Relaxed crystal structures

TaNbSe4 (P-6m2), relaxed in r2SCAN+rVV10:
{"group": "P-6m2", "cell": {"a": 3.465, "c": 12.873}, "sites": [["Ta", "1a", 0, 0, 0], ["Nb", "1b", 0, 0, 0.5], ["Se", "2h", "1/3", "2/3", 0.1291], ["Se", "2i", "2/3", "1/3", 0.3703]]}

TiTaS4 (P2/m), relaxed in r2SCAN+rVV10:
{"group": "P2/m", "cell": {"a": 5.871, "b": 3.382, "c": 5.859, "beta": 90.08}, "sites": [["Ta", "1a", 0, 0, 0], ["Ti", "1e", 0.5, 0.5, 0], ["S", "2m", 0.3353, 0, 0.2476], ["S", "2n", 0.8309, 0.5, 0.2531]]}

TaMoSe4 (Pm), relaxed in r2SCAN+rVV10:
{"group": "Pm", "cell": {"a": 5.878, "b": 3.39, "c": 6.699, "beta": 107.2}, "sites": [["Ta", "1a", 0, 0, 0], ["Mo", "1b", 0.4924, 0.5, -0.0005], ["Se", "1a", 0.5733, 0, 0.7448], ["Se", "1a", 0.7448, 0, 0.2542], ["Se", "1b", 0.0766, 0.5, 0.7388], ["Se", "1b", 0.2525, 0.5, 0.2599]]}

TaMoTe4 (Pmma), relaxed in r2SCAN+rVV10:
{"group": "Pmma", "cell": {"a": 13.883, "b": 3.617, "c": 6.273}, "sites": [["Ta", "2e", 0.25, 0, 0.3478], ["Mo", "2f", 0.25, 0.5, 0.827], ["Te", "4i", 0.1186, 0, 0.6748], ["Te", "4j", 0.1224, 0.5, 0.1654]]}

TiTaTe4 (P2/m), relaxed in r2SCAN+rVV10:
{"group": "P2/m", "cell": {"a": 6.46, "b": 3.735, "c": 7.277, "beta": 106.99}, "sites": [["Ta", "1a", 0, 0, 0], ["Ti", "1e", 0.5, 0.5, 0], ["Te", "2m", 0.7469, 0, 0.2511], ["Te", "2n", 0.2525, 0.5, 0.2532]]}

TiTaTe4 (P-3m1), relaxed in r2SCAN+rVV10:
{"group": "P-3m1", "cell": {"a": 3.736, "c": 13.567}, "sites": [["Ta", "1a", 0, 0, 0], ["Ti", "1b", 0, 0, 0.5], ["Te", "2d", "1/3", "2/3", 0.1313], ["Te", "2d", "1/3", "2/3", 0.6267]]}

TiTaTe4 (P-31m), relaxed in r2SCAN+rVV10:
{"group": "P-31m", "cell": {"a": 6.487, "c": 13.52}, "sites": [["Ti", "1a", 0, 0, 0], ["Ta", "2c", "1/3", "2/3", 0], ["Ta", "1b", 0, 0, 0.5], ["Ti", "2d", "1/3", "2/3", 0.5], ["Te", "6k", 0.3302, 0, 0.1299], ["Te", "6k", 0.336, 0, 0.6283]]}

TiTaTe4 (P2/c), relaxed in r2SCAN+rVV10:
{"group": "P2/c", "cell": {"a": 6.761, "b": 7.496, "c": 6.482, "beta": 89.88}, "sites": [["Ta", "2e", 0, 0.1224, 0.25], ["Ti", "2e", 0, 0.6257, 0.25], ["Te", "4g", 0.2604, 0.1272, 0.5839], ["Te", "4g", 0.2558, 0.6235, 0.5821]]}

TiTaTe4 (P63/mmc), relaxed in r2SCAN+rVV10:
{"group": "P6_3/mmc", "cell": {"a": 3.732, "c": 27.091}, "sites": [["Ti", "2a", 0, 0, 0], ["Ta", "2b", 0, 0, 0.25], ["Te", "4f", "1/3", "2/3", 0.0634], ["Te", "4f", "1/3", "2/3", 0.6838]]}
